Relaxed point defects in Cu2Ga2Te3S (C2)

Each is one defect in a periodic cell, named by the atoms that it adds and removes. Nearby atoms may have rearranged, and its site needn't be the most stable one. Unless it was free, the lattice is the bulk crystal's, which may come from another functional.

Ru in place of one Cu atom (Cu11Ga12RuS6Te18, charge -1, atomic moments summing to 1.7 μB), loosely relaxed in r2SCAN+rVV10:
48
Lattice="-3.8806 8.7555 -5.2172 3.8806 8.7555 5.2172 5.1234 0 -10.4421" pbc="T T T"
Ga 2.044 10.514 -12.527
Te 2.616 7.11 -11.701
Te 2.494 12.996 -11.718
Ru 0.688 8.858 -11.379
Te 5.067 10.119 -10.506
Cu 3.395 5.793 -9.632
Cu 3.258 11.839 -9.575
Te 1.36 10.146 -9.19
Ga 5.688 8.557 -8.471
Ga 5.701 14.346 -8.453
S 3.625 1.344 -8.008
S 3.871 7.186 -7.884
S 3.876 13.051 -7.792
Ga 1.918 2.647 -7.264
Ga 2.053 8.526 -7.257
Ga 2.018 14.367 -7.247
Te -0.051 7.208 -6.454
Te 6.391 10.113 -6.509
Te -0.048 13.006 -6.431
Cu 4.385 5.823 -6.144
Cu -2.008 8.818 -6.06
Cu 4.459 11.717 -6.047
Te 2.55 4.233 -5.257
Te 2.565 16.031 -5.254
Te 2.577 10.133 -5.227
Cu 7.063 8.716 -4.489
Cu 0.696 5.83 -4.426
Cu 0.703 11.702 -4.354
Te 5.162 7.095 -4.057
Te -1.267 10.109 -3.97
Te 5.214 13.045 -4.004
Ga 3.105 2.679 -3.185
Ga 3.145 8.496 -3.238
Ga 3.138 14.414 -3.235
S 1.369 7.098 -2.668
S 1.264 1.37 -2.609
S 1.306 13.056 -2.648
Ga -0.423 8.454 -2.149
Ga -0.541 14.336 -2.043
Ga -0.503 2.805 -1.936
Te 3.72 10.069 -1.239
Cu 1.812 5.823 -0.851
Cu 1.804 11.718 -0.883
Te 0.005 15.961 -0.03
Te 0.132 4.179 0.122
Cu 4.555 8.823 0.848
Te 2.64 7.161 1.2
Te 2.631 12.975 1.19

Ru in place of one Cu atom (Cu11Ga12RuS6Te18, charge -3), loosely relaxed in r2SCAN+rVV10:
48
Lattice="-3.8806 8.7555 -5.2172 3.8806 8.7555 5.2172 5.1234 0 -10.4421" pbc="T T T"
Ga 1.982 10.498 -12.575
Te 2.51 12.992 -11.733
Te 2.542 7.119 -11.635
Ru 0.754 8.888 -11.338
Te 5.046 10.126 -10.518
Cu 3.425 5.772 -9.655
Cu 3.228 11.844 -9.555
Te 1.327 10.12 -9.238
Ga 5.653 8.582 -8.481
Ga 5.778 14.349 -8.417
S 3.567 1.212 -8.004
S 3.86 7.188 -7.89
S 3.887 13.083 -7.806
Ga 1.949 2.608 -7.312
Ga 2.05 8.579 -7.278
Ga 2.039 14.393 -7.166
Te -0.026 7.192 -6.473
Te 6.363 10.13 -6.525
Te -0.069 13.062 -6.36
Cu 4.393 5.812 -6.172
Cu -1.983 8.8 -6.045
Cu 4.449 11.762 -6.045
Te 2.607 4.16 -5.269
Te 2.627 16.178 -5.298
Te 2.595 10.143 -5.2
Cu 7.008 8.667 -4.554
Cu 0.772 5.797 -4.464
Cu 0.714 11.708 -4.331
Te 5.134 7.04 -4.044
Te -1.251 10.102 -3.965
Te 5.196 13.085 -4.004
Ga 3.106 14.479 -3.318
Ga 3.154 8.491 -3.224
Ga 3.144 2.675 -3.106
S 1.358 7.093 -2.681
S 1.265 1.346 -2.591
S 1.308 13.084 -2.635
Ga -0.487 8.404 -2.14
Ga -0.543 14.357 -2.026
Ga -0.493 2.781 -1.95
Te 3.711 10.072 -1.238
Cu 1.786 11.707 -0.901
Cu 1.758 5.853 -0.826
Te 0.017 15.965 -0.009
Te 0.14 4.127 0.132
Cu 4.558 8.831 0.845
Te 2.614 7.192 1.217
Te 2.698 12.944 1.157

Ru in place of one Cu atom (Cu11Ga12RuS6Te18, charge -2, atomic moments summing to 0.8 μB), loosely relaxed in r2SCAN+rVV10:
48
Lattice="-3.8806 8.7555 -5.2172 3.8806 8.7555 5.2172 5.1234 0 -10.4421" pbc="T T T"
Ga 2.026 10.509 -12.612
Te 2.505 12.975 -11.713
Te 2.613 7.076 -11.61
Ru 0.743 8.849 -11.474
Te 5.066 10.124 -10.49
Cu 3.454 5.738 -9.602
Cu 3.219 11.797 -9.554
Te 1.324 10.074 -9.272
Ga 5.683 8.559 -8.465
Ga 5.713 14.373 -8.404
S 3.549 1.389 -7.997
S 3.877 7.18 -7.87
S 3.866 13.056 -7.803
Ga 1.859 2.674 -7.274
Ga 2.048 8.548 -7.282
Ga 2.023 14.385 -7.221
Te -0.044 7.192 -6.472
Te 6.394 10.112 -6.506
Te -0.033 13.004 -6.427
Cu 4.394 5.8 -6.146
Cu -1.992 8.811 -6.062
Cu 4.464 11.73 -6.052
Te 2.546 4.222 -5.252
Te 2.602 16.131 -5.324
Te 2.595 10.13 -5.222
Cu 7.048 8.714 -4.453
Cu 0.703 5.832 -4.424
Cu 0.734 11.718 -4.345
Te 5.152 7.082 -4.055
Te -1.217 10.102 -3.984
Te 5.189 13.082 -4.012
Ga 3.109 14.48 -3.315
Ga 3.136 2.648 -3.185
Ga 3.14 8.493 -3.23
S 1.362 7.095 -2.654
S 1.264 1.359 -2.612
S 1.307 13.089 -2.64
Ga -0.461 8.429 -2.128
Ga -0.549 14.349 -2.015
Ga -0.492 2.793 -1.936
Te 3.688 10.073 -1.228
Cu 1.79 11.739 -0.876
Cu 1.816 5.815 -0.841
Te 0.006 15.979 -0.001
Te 0.177 4.127 0.137
Cu 4.56 8.817 0.84
Te 2.638 7.161 1.213
Te 2.632 12.983 1.205

Ru in place of one Cu atom (Cu11Ga12RuS6Te18, atomic moments summing to 0.9 μB), loosely relaxed in r2SCAN+rVV10:
48
Lattice="-3.8806 8.7555 -5.2172 3.8806 8.7555 5.2172 5.1234 0 -10.4421" pbc="T T T"
Ga 2.076 10.557 -12.586
Te 2.503 12.998 -11.697
Te 2.62 7.128 -11.643
Ru 0.696 8.867 -11.485
Cu 3.397 5.772 -9.6
Cu 3.249 11.78 -9.581
Te 1.344 10.072 -9.289
Ga 5.73 8.542 -8.44
Ga 5.672 14.347 -8.421
S 3.61 1.464 -7.961
S 3.892 7.18 -7.876
S 3.852 13.022 -7.803
Ga 2.044 8.483 -7.281
Ga 1.997 14.352 -7.274
Ga 1.826 2.71 -7.242
Te -0.061 7.19 -6.46
Te 6.42 10.094 -6.455
Te -0.039 12.944 -6.481
Cu 4.394 5.82 -6.132
Cu -2.001 8.816 -6.062
Cu 4.46 11.693 -6.063
Te 2.52 4.275 -5.257
Te 2.567 10.126 -5.268
Te 2.577 16.044 -5.291
Cu 0.665 5.848 -4.401
Cu 7.114 8.733 -4.358
Cu 0.723 11.715 -4.364
Te 5.165 7.116 -4.057
Te -1.23 10.106 -3.981
Te 5.19 13.051 -4.031
Ga 3.074 2.648 -3.259
Ga 3.118 8.502 -3.258
Ga 3.123 14.43 -3.254
S 1.308 13.063 -2.652
S 1.258 1.35 -2.617
S 1.361 7.097 -2.648
Ga -0.405 8.481 -2.115
Ga -0.533 14.341 -2.024
Ga -0.497 2.795 -1.927
Te 3.69 10.065 -1.238
Cu 1.853 5.79 -0.867
Cu 1.811 11.758 -0.855
Te -0.019 10.123 -0.026
Te 0.015 15.97 0.004
Te 0.137 4.2 0.113
Cu 4.552 8.812 0.836
Te 2.659 7.128 1.195
Te 2.618 12.993 1.231

Ru in place of one Cu atom (Cu11Ga12RuS6Te18, charge +2, atomic moments summing to 0.8 μB), loosely relaxed in r2SCAN+rVV10:
48
Lattice="-3.8806 8.7555 -5.2172 3.8806 8.7555 5.2172 5.1234 0 -10.4421" pbc="T T T"
Te 2.504 13.012 -11.651
Te 2.429 7.112 -11.632
Ru 0.432 8.692 -11.387
Te 5.139 15.945 -10.415
Cu 3.253 5.843 -9.558
Cu 3.224 11.623 -9.636
Te 1.259 9.97 -9.333
Ga 5.76 2.788 -8.474
Ga 5.733 8.497 -8.388
Ga 5.617 14.268 -8.437
S 3.902 1.436 -7.847
S 3.884 7.16 -7.836
S 3.796 12.916 -7.847
Ga 2.025 8.457 -7.268
Ga 1.983 14.281 -7.273
Ga 1.985 2.725 -7.22
Te -0.077 12.918 -6.464
Te -0.061 7.138 -6.429
Te 6.417 10.033 -6.376
Cu 4.441 5.864 -6.062
Cu -2 8.761 -6.075
Cu 4.447 11.651 -6.085
Te 2.549 10.111 -5.268
Te 2.543 4.323 -5.215
Te 2.529 15.88 -5.172
Cu 0.69 11.658 -4.371
Cu 0.668 5.865 -4.333
Cu 7.169 8.754 -4.237
Te 5.188 7.155 -3.981
Te -1.257 10.054 -3.997
Te 5.189 12.972 -4.029
Ga 3.068 2.659 -3.26
Ga 3.083 8.517 -3.224
Ga 3.121 14.267 -3.118
S 1.28 1.304 -2.613
S 1.256 7.183 -2.595
S 1.267 12.952 -2.607
Ga -0.543 2.65 -2.006
Ga -0.554 8.55 -1.977
Ga -0.515 14.333 -1.989
Te 3.821 10.061 -1.236
Cu 1.917 5.857 -0.896
Cu 1.899 11.693 -0.833
Te 0.008 4.347 -0.051
Te 0.033 10.123 0.044
Cu 4.559 8.767 0.846
Te 2.669 7.099 1.215
Te 2.626 12.979 1.252

Mo in place of one Cu atom (Cu11Ga12MoS6Te18, charge +3, atomic moments summing to 1.7 μB), relaxed in r2SCAN+rVV10:
48
Lattice="-3.8806 8.7555 -5.2172 3.8806 8.7555 5.2172 5.1234 0 -10.4421" pbc="T T T"
Te 2.533 7.081 -11.676
Te 2.493 13.003 -11.641
Mo 0.464 8.67 -11.369
Te 5.158 10.141 -10.389
Cu 3.247 11.654 -9.622
Cu 3.273 5.817 -9.538
Te 1.289 9.995 -9.233
Ga 5.79 2.763 -8.46
Ga 5.623 14.243 -8.491
Ga 5.737 8.506 -8.391
S 3.841 1.425 -7.865
S 3.885 7.17 -7.853
S 3.808 12.929 -7.834
Ga 1.967 14.272 -7.342
Ga 1.904 2.744 -7.207
Ga 2.056 8.423 -7.181
Te -0.076 12.93 -6.456
Te -0.071 7.146 -6.415
Te 6.4 10.042 -6.382
Cu 4.431 5.859 -6.094
Cu -2.013 8.756 -6.083
Cu 4.442 11.652 -6.083
Te 2.545 4.325 -5.225
Te 2.566 10.11 -5.233
Te 2.453 15.854 -5.184
Cu 0.693 11.662 -4.373
Cu 0.679 5.869 -4.331
Cu 7.165 8.746 -4.298
Te 5.186 7.156 -4.023
Te -1.237 10.042 -4.017
Te 5.18 12.988 -4.04
Ga 3.043 2.687 -3.244
Ga 3.104 8.503 -3.211
Ga 3.122 14.265 -3.088
S 1.278 1.316 -2.603
S 1.276 7.177 -2.595
S 1.253 12.968 -2.617
Ga -0.554 2.647 -2.007
Ga -0.467 8.595 -1.99
Ga -0.541 14.338 -2.006
Te 3.789 10.052 -1.216
Cu 1.907 5.847 -0.887
Cu 1.886 11.712 -0.853
Te 0.014 4.313 -0.032
Te 0.014 15.94 0.012
Cu 4.525 8.789 0.874
Te 2.652 7.104 1.208
Te 2.646 12.974 1.238

Mo in place of one Cu atom (Cu11Ga12MoS6Te18, charge +1), loosely relaxed in r2SCAN+rVV10:
48
Lattice="-3.8806 8.7555 -5.2172 3.8806 8.7555 5.2172 5.1234 0 -10.4421" pbc="T T T"
Te 2.531 7.085 -11.716
Te 2.489 13.004 -11.679
Mo 0.546 8.726 -11.307
Cu 3.256 5.843 -9.564
Cu 3.249 11.688 -9.64
Te 1.304 10.069 -9.21
Ga 5.718 2.705 -8.452
Ga 5.65 14.253 -8.477
Ga 5.694 8.52 -8.411
S 3.824 1.343 -7.856
S 3.858 7.178 -7.853
S 3.811 12.952 -7.853
Ga 1.953 2.724 -7.251
Ga 1.963 14.28 -7.293
Ga 2.031 8.482 -7.215
Te -0.102 12.951 -6.462
Te -0.067 7.149 -6.445
Te 6.392 10.056 -6.414
Cu 4.425 5.859 -6.098
Cu -2.004 8.772 -6.077
Cu 4.44 11.678 -6.09
Te 2.544 4.303 -5.237
Te 2.561 10.127 -5.232
Te 2.473 15.924 -5.25
Cu 0.684 5.863 -4.358
Cu 0.681 11.681 -4.383
Cu 7.149 8.729 -4.349
Te 5.183 7.14 -4.019
Te -1.248 10.057 -3.997
Te 5.169 13.005 -4.032
Ga 3.057 2.676 -3.233
Ga 3.115 8.507 -3.224
Ga 3.098 14.334 -3.178
S 1.265 1.312 -2.612
S 1.296 7.169 -2.618
S 1.258 12.999 -2.638
Ga -0.555 2.655 -2.024
Ga -0.489 8.537 -2.007
Ga -0.548 14.342 -2.028
Te 3.797 10.074 -1.25
Cu 1.875 5.857 -0.875
Cu 1.872 11.716 -0.887
Te -0.01 4.296 -0.02
Te 0.02 10.139 0.012
Te 0.014 15.932 -0.006
Cu 4.505 8.804 0.846
Te 2.623 7.137 1.205
Te 2.648 12.963 1.21

Mo in place of one Cu atom (Cu11Ga12MoS6Te18, charge -1), loosely relaxed in r2SCAN+rVV10:
48
Lattice="-3.8806 8.7555 -5.2172 3.8806 8.7555 5.2172 5.1234 0 -10.4421" pbc="T T T"
Ga 2.192 10.757 -12.534
Mo 0.406 9.134 -11.881
Te 2.423 7.155 -11.668
Te 2.548 13.138 -11.642
Te 5.036 10.123 -10.478
Cu 3.229 5.719 -9.629
Cu 3.193 11.776 -9.557
Te 1.223 10.119 -9.345
S 3.716 1.539 -8.461
Ga 5.657 8.52 -8.464
Ga 5.643 14.328 -8.423
S 3.822 7.166 -7.931
S 3.85 12.989 -7.77
Ga 2.003 8.529 -7.33
Ga 2.037 14.351 -7.225
Te -0.079 7.212 -6.474
Te 6.379 10.052 -6.497
Te -0.018 13.016 -6.369
Ga 2.306 1.95 -6.328
Cu 4.327 5.846 -6.161
Cu -1.984 8.877 -6.048
Cu 4.511 11.753 -5.966
Te 2.611 10.098 -5.278
Te 2.576 16.052 -5.255
Te 2.466 4.325 -5.193
Cu 7.082 8.557 -4.482
Cu 0.569 5.881 -4.392
Cu 0.799 11.681 -4.353
Te 5.102 7.063 -4.023
Te -1.171 10.128 -3.948
Te 5.238 12.847 -3.793
Ga 3.274 14.347 -3.264
Ga 3.105 2.8 -3.155
Ga 3.076 8.493 -3.207
S 1.343 13.079 -2.669
S 1.284 1.412 -2.601
S 1.283 7.091 -2.629
Ga -0.52 8.435 -2.077
Ga -0.472 14.373 -2.072
Ga -0.516 2.774 -1.894
Te 3.637 10.092 -1.23
Cu 1.74 11.771 -0.857
Cu 1.827 5.815 -0.841
Te 0.074 15.943 -0.04
Te 0.108 4.215 0.134
Cu 4.543 8.855 0.857
Te 2.638 7.17 1.199
Te 2.573 12.965 1.251

Mo in place of one Cu atom (Cu11Ga12MoS6Te18, charge -3), loosely relaxed in r2SCAN+rVV10:
48
Lattice="-3.8806 8.7555 -5.2172 3.8806 8.7555 5.2172 5.1234 0 -10.4421" pbc="T T T"
Te 2.5 12.964 -11.724
Mo 0.303 8.961 -11.574
Te 2.201 7.157 -11.524
Te 4.943 10.017 -10.458
Cu 3.175 11.692 -9.584
Cu 3.06 5.811 -9.499
Te 1.204 10.073 -9.364
Ga 5.891 2.822 -8.698
Ga 5.613 8.534 -8.419
Ga 5.647 14.305 -8.323
S 4.004 1.669 -8.203
S 3.827 7.145 -7.803
S 3.827 12.922 -7.817
Ga 1.986 8.553 -7.312
Ga 2.038 14.294 -7.157
Te -0.079 7.152 -6.523
Te 6.406 10.047 -6.419
Ga 2.246 1.761 -6.256
Te -0.02 12.916 -6.344
Cu 4.432 5.822 -6.051
Cu -1.957 8.83 -6.087
Cu 4.517 11.765 -5.984
Te 2.652 10.089 -5.253
Te 2.493 4.261 -5.221
Te 2.442 16.049 -5.228
Cu 0.629 5.834 -4.447
Cu 7.265 8.735 -4.308
Cu 0.74 11.543 -4.304
Te 5.328 7.099 -3.99
Te -1.19 9.939 -3.917
Te 5.155 12.829 -3.765
Ga 3.141 14.314 -3.323
Ga 3.115 2.75 -3.167
Ga 3.238 8.472 -3.246
S 1.524 7.052 -2.764
S 1.256 1.377 -2.602
S 1.227 13.015 -2.633
Ga -0.564 2.71 -2.02
Ga -0.543 8.104 -2.02
Ga -0.554 14.347 -1.987
Te 3.55 10.088 -1.231
Cu 1.992 5.878 -0.907
Cu 1.598 11.702 -0.826
Te -0.033 4.509 -0.164
Te 0.096 15.912 0.012
Cu 4.404 8.858 0.883
Te 2.56 12.958 1.184
Te 2.568 7.144 1.257

Mo in place of one Cu atom (Cu11Ga12MoS6Te18, charge -2, atomic moments summing to 0.9 μB), loosely relaxed in r2SCAN+rVV10:
48
Lattice="-3.8806 8.7555 -5.2172 3.8806 8.7555 5.2172 5.1234 0 -10.4421" pbc="T T T"
Ga 2.174 10.65 -12.567
Te 2.45 7.14 -11.687
Mo 0.433 9.074 -11.713
Te 2.528 13.083 -11.693
Te 5.02 10.118 -10.483
Cu 3.23 5.75 -9.642
Cu 3.197 11.81 -9.563
Te 1.248 10.132 -9.312
S 3.808 1.622 -8.395
Ga 5.643 8.54 -8.444
Ga 5.669 14.33 -8.436
S 3.82 7.17 -7.911
S 3.858 13.01 -7.775
Ga 1.998 8.54 -7.316
Ga 2.023 14.347 -7.216
Te -0.094 7.211 -6.489
Te 6.393 10.067 -6.474
Ga 2.333 1.874 -6.368
Te -0.041 13.013 -6.388
Cu 4.347 5.846 -6.142
Cu -2.002 8.868 -6.071
Cu 4.521 11.776 -5.97
Te 2.62 10.115 -5.281
Te 2.467 4.3 -5.239
Te 2.501 16.036 -5.238
Cu 0.585 5.86 -4.426
Cu 7.113 8.637 -4.397
Cu 0.786 11.682 -4.363
Te 5.148 7.085 -4.022
Te -1.178 10.112 -3.978
Te 5.224 12.892 -3.803
Ga 3.24 14.362 -3.293
Ga 3.092 2.796 -3.184
Ga 3.101 8.504 -3.23
S 1.312 7.101 -2.687
S 1.313 13.084 -2.673
S 1.268 1.413 -2.619
Ga -0.504 8.423 -2.103
Ga -0.508 14.373 -2.068
Ga -0.514 2.793 -1.898
Te 3.635 10.112 -1.266
Cu 1.829 5.861 -0.882
Cu 1.718 11.763 -0.874
Te 0.05 15.95 -0.037
Te 0.114 4.284 0.075
Cu 4.476 8.879 0.844
Te 2.604 7.182 1.2
Te 2.579 12.948 1.22

Mo in place of one Cu atom (Cu11Ga12MoS6Te18, atomic moments summing to 0.8 μB), loosely relaxed in r2SCAN+rVV10:
48
Lattice="-3.8806 8.7555 -5.2172 3.8806 8.7555 5.2172 5.1234 0 -10.4421" pbc="T T T"
Te 2.456 7.115 -11.66
Te 2.491 13.001 -11.674
Mo 0.437 8.773 -11.414
Cu 3.247 5.853 -9.557
Cu 3.244 11.67 -9.632
Te 1.292 10.042 -9.297
Ga 5.75 2.773 -8.502
Ga 5.69 8.497 -8.419
Ga 5.663 14.271 -8.424
S 3.853 1.471 -7.967
S 3.821 12.941 -7.856
S 3.86 7.168 -7.829
Ga 1.97 2.747 -7.253
Ga 2.016 8.515 -7.265
Ga 1.992 14.274 -7.237
Te -0.066 7.146 -6.454
Te -0.09 12.937 -6.456
Te 6.396 10.048 -6.428
Cu 4.433 5.862 -6.069
Cu -2.006 8.766 -6.082
Cu 4.444 11.674 -6.082
Te 2.546 4.308 -5.218
Te 2.565 10.116 -5.23
Te 2.504 15.901 -5.2
Cu 0.675 5.871 -4.362
Cu 0.677 11.657 -4.373
Cu 7.159 8.732 -4.345
Te 5.208 7.131 -3.983
Te -1.261 10.046 -3.994
Te 5.153 13.014 -4.022
Ga 3.093 2.649 -3.23
Ga 3.129 8.509 -3.221
Ga 3.057 14.305 -3.167
S 1.265 1.319 -2.609
S 1.305 7.181 -2.627
S 1.232 12.957 -2.604
Ga -0.551 2.661 -2.025
Ga -0.547 8.479 -2.007
Ga -0.549 14.338 -2.01
Te 3.821 10.071 -1.242
Cu 1.905 5.87 -0.892
Cu 1.87 11.675 -0.859
Te -0.002 4.349 -0.065
Te 0.005 10.104 0.007
Te 0.022 15.923 0.01
Cu 4.539 8.79 0.851
Te 2.642 7.134 1.21
Te 2.639 12.964 1.21

Mo in place of one Cu atom (Cu11Ga12MoS6Te18, charge +2, atomic moments summing to 2.5 μB), relaxed in r2SCAN+rVV10:
48
Lattice="-3.8806 8.7555 -5.2172 3.8806 8.7555 5.2172 5.1234 0 -10.4421" pbc="T T T"
Te 2.478 7.082 -11.643
Te 2.508 13.012 -11.634
Mo 0.344 8.709 -11.495
Te 5.143 10.101 -10.397
Te 5.147 15.945 -10.405
Cu 3.232 11.623 -9.622
Cu 3.269 5.826 -9.536
Te 1.26 9.979 -9.282
Ga 5.827 2.85 -8.508
Ga 5.63 14.251 -8.453
Ga 5.724 8.486 -8.392
S 3.881 1.593 -7.963
S 3.876 7.157 -7.827
S 3.814 12.913 -7.845
Ga 1.985 14.248 -7.295
Ga 1.93 2.775 -7.215
Ga 2.021 8.431 -7.235
Te -0.078 12.918 -6.462
Te -0.077 7.132 -6.411
Te 6.407 10.02 -6.378
Cu 4.45 5.873 -6.058
Cu -2.008 8.764 -6.081
Cu 4.452 11.64 -6.085
Te 2.559 10.101 -5.261
Te 2.552 4.336 -5.203
Te 2.483 15.77 -5.133
Cu 0.7 11.662 -4.367
Cu 0.666 5.866 -4.319
Cu 7.178 8.76 -4.238
Te 5.206 7.155 -3.974
Te -1.241 10.056 -4.013
Te 5.175 12.991 -4.036
Ga 3.056 2.664 -3.249
Ga 3.099 8.515 -3.221
Ga 3.11 14.228 -3.069
S 1.276 1.31 -2.613
S 1.268 7.198 -2.599
S 1.252 12.939 -2.58
Ga -0.552 2.64 -2
Ga -0.547 8.55 -1.993
Ga -0.526 14.343 -1.986
Te 3.826 10.05 -1.226
Cu 1.938 5.875 -0.9
Cu 1.888 11.665 -0.823
Te 0.025 4.362 -0.076
Cu 4.578 8.761 0.851
Te 2.665 7.112 1.222
Te 2.635 12.964 1.245

Fe in place of one Cu atom (Cu11FeGa12S6Te18, charge +1, atomic moments summing to 3.7 μB), loosely relaxed in r2SCAN+rVV10:
48
Lattice="-3.8806 8.7555 -5.2172 3.8806 8.7555 5.2172 5.1234 0 -10.4421" pbc="T T T"
Te 2.523 7.09 -11.703
Te 2.498 12.986 -11.662
Fe 0.514 8.727 -11.307
Cu 3.259 5.837 -9.576
Cu 3.254 11.673 -9.607
Te 1.291 10.06 -9.175
Ga 5.663 14.283 -8.466
Ga 5.719 2.697 -8.44
Ga 5.693 8.495 -8.407
S 3.841 1.359 -7.855
S 3.859 7.157 -7.839
S 3.833 12.964 -7.836
Ga 2 14.3 -7.293
Ga 1.965 2.687 -7.22
Ga 2.035 8.463 -7.208
Te -0.065 7.144 -6.432
Te 6.39 10.058 -6.432
Te -0.062 12.971 -6.436
Cu 4.437 5.848 -6.083
Cu -2.009 8.763 -6.076
Cu 4.438 11.667 -6.079
Te 2.558 4.287 -5.221
Te 2.563 10.104 -5.223
Te 2.491 15.875 -5.185
Cu 0.683 5.852 -4.358
Cu 7.142 8.754 -4.361
Cu 0.693 11.675 -4.365
Te 5.182 7.147 -4.01
Te -1.244 10.055 -4.005
Te 5.197 12.971 -4.015
Ga 3.082 2.685 -3.2
Ga 3.096 8.486 -3.205
Ga 3.128 14.29 -3.143
S 1.279 1.325 -2.603
S 1.267 7.154 -2.6
S 1.272 12.986 -2.61
Ga -0.551 2.657 -2.017
Ga -0.521 8.536 -2.007
Ga -0.547 14.331 -2.019
Te 3.796 10.053 -1.231
Cu 1.881 5.845 -0.857
Cu 1.874 11.692 -0.854
Te 0.001 4.277 -0.01
Te 0.02 10.113 0.023
Te 0.005 15.935 -0.005
Cu 4.54 8.785 0.864
Te 2.631 7.131 1.223
Te 2.64 12.968 1.225

Fe in place of one Cu atom (Cu11FeGa12S6Te18, charge +3, atomic moments summing to 3.7 μB), loosely relaxed in r2SCAN+rVV10:
48
Lattice="-3.8806 8.7555 -5.2172 3.8806 8.7555 5.2172 5.1234 0 -10.4421" pbc="T T T"
Te 2.524 7.098 -11.691
Te 2.474 12.965 -11.648
Fe 0.517 8.728 -11.313
Cu 3.259 5.842 -9.568
Cu 3.256 11.669 -9.602
Te 1.311 10.045 -9.193
Ga 5.668 14.301 -8.463
Ga 5.716 2.698 -8.448
Ga 5.69 8.504 -8.407
S 3.833 1.355 -7.854
S 3.847 7.156 -7.832
S 3.836 12.964 -7.839
Ga 1.999 14.312 -7.288
Ga 1.958 2.694 -7.215
Ga 2.021 8.476 -7.199
Te -0.092 7.133 -6.415
Te 6.369 10.054 -6.416
Te -0.07 12.965 -6.431
Cu 4.427 5.845 -6.085
Cu -2.017 8.759 -6.081
Cu 4.433 11.672 -6.084
Te 2.56 4.292 -5.212
Te 2.567 10.124 -5.22
Te 2.51 15.884 -5.193
Cu 0.685 5.845 -4.355
Cu 7.152 8.753 -4.362
Cu 0.695 11.678 -4.367
Te 5.205 7.139 -4.027
Te -1.223 10.049 -4.022
Te 5.21 12.962 -4.022
Ga 3.088 2.679 -3.199
Ga 3.113 8.502 -3.205
Ga 3.128 14.295 -3.151
S 1.27 1.326 -2.599
S 1.284 7.146 -2.609
S 1.27 12.978 -2.611
Ga -0.555 2.675 -2.01
Ga -0.512 8.536 -2.017
Ga -0.565 14.333 -2.02
Te 3.785 10.039 -1.202
Cu 1.879 5.842 -0.859
Cu 1.867 11.682 -0.864
Te -0.003 4.294 -0.006
Te 0.013 10.123 0.019
Te 0.003 15.938 -0.011
Cu 4.562 8.768 0.875
Te 2.639 7.13 1.212
Te 2.645 12.952 1.204

Fe in place of one Cu atom (Cu11FeGa12S6Te18, charge -1, atomic moments summing to 2.1 μB), loosely relaxed in r2SCAN+rVV10:
48
Lattice="-3.8806 8.7555 -5.2172 3.8806 8.7555 5.2172 5.1234 0 -10.4421" pbc="T T T"
Te 2.484 12.972 -11.668
Te 2.426 7.169 -11.619
Fe 0.497 8.806 -11.363
Te 5.107 10.076 -10.441
Cu 3.244 5.86 -9.581
Cu 3.237 11.671 -9.589
Te 1.29 10.036 -9.28
Ga 5.684 2.671 -8.446
Ga 5.683 8.487 -8.425
Ga 5.674 14.328 -8.379
S 3.853 1.33 -7.872
S 3.86 7.156 -7.821
S 3.837 12.973 -7.833
Ga 2.025 8.53 -7.259
Ga 2.013 2.657 -7.243
Ga 2.019 14.324 -7.208
Te -0.051 7.139 -6.472
Te 6.391 10.054 -6.447
Te -0.058 12.953 -6.436
Cu 4.429 5.841 -6.066
Cu -1.993 8.759 -6.073
Cu 4.453 11.691 -6.063
Te 2.551 4.271 -5.215
Te 2.579 10.115 -5.199
Te 2.584 15.995 -5.246
Cu 0.679 5.859 -4.376
Cu 7.144 8.733 -4.379
Cu 0.675 11.652 -4.353
Te 5.202 7.12 -3.987
Te -1.265 10.037 -3.979
Te 5.184 12.986 -3.981
Ga 3.125 2.647 -3.203
Ga 3.135 8.495 -3.197
Ga 3.054 14.327 -3.224
S 1.277 1.327 -2.595
S 1.324 7.144 -2.618
S 1.242 12.953 -2.585
Ga -0.544 2.671 -2.018
Ga -0.56 8.422 -2.018
Ga -0.556 14.31 -2.001
Te 3.809 10.062 -1.212
Cu 1.898 5.841 -0.856
Cu 1.853 11.66 -0.829
Te 0.001 4.295 -0.014
Te 0.017 15.918 0.003
Cu 4.571 8.769 0.866
Te 2.649 7.127 1.233
Te 2.622 12.98 1.226

Fe in place of one Cu atom (Cu11FeGa12S6Te18, charge -3, atomic moments summing to 2.1 μB), loosely relaxed in r2SCAN+rVV10:
48
Lattice="-3.8806 8.7555 -5.2172 3.8806 8.7555 5.2172 5.1234 0 -10.4421" pbc="T T T"
Te 2.485 12.94 -11.696
Te 2.268 7.178 -11.581
Fe 0.404 8.879 -11.383
Te 4.94 10.195 -10.35
Cu 3.155 5.897 -9.567
Cu 3.145 11.774 -9.456
Te 1.242 10.075 -9.285
Ga 5.728 2.677 -8.569
Ga 5.633 8.601 -8.447
Ga 5.661 14.373 -8.328
S 3.861 1.353 -7.941
S 3.86 7.18 -7.817
S 3.816 13.034 -7.742
Ga 2.026 8.545 -7.277
Ga 1.971 2.553 -7.233
Ga 2.006 14.384 -7.14
Te -0.065 7.184 -6.521
Te 6.412 10.081 -6.419
Te 0.026 12.868 -6.36
Cu 4.456 5.83 -6.1
Cu -1.937 8.874 -6.028
Cu 4.46 11.698 -6.018
Te 2.574 4.213 -5.283
Te 2.607 10.088 -5.191
Te 2.457 16.152 -5.238
Cu 0.689 5.767 -4.561
Cu 7.258 8.719 -4.421
Cu 0.639 11.518 -4.256
Te 5.372 7.074 -4.046
Te 5.149 12.983 -3.914
Te -1.257 9.896 -3.796
Ga 3.29 8.399 -3.292
Ga 2.989 14.378 -3.285
Ga 3.105 2.691 -3.189
S 1.777 6.801 -2.889
S 1.248 1.382 -2.569
S 1.193 12.968 -2.593
Ga -0.559 2.747 -2.01
Ga -0.595 14.332 -2.005
Ga -0.237 8.05 -1.842
Te 3.667 10.036 -1.258
Cu 2.012 5.8 -0.871
Cu 1.729 11.663 -0.82
Te -0.017 4.426 -0.066
Te 0.108 15.913 -0.031
Cu 4.439 8.869 0.906
Te 2.573 7.161 1.232
Te 2.598 12.999 1.201
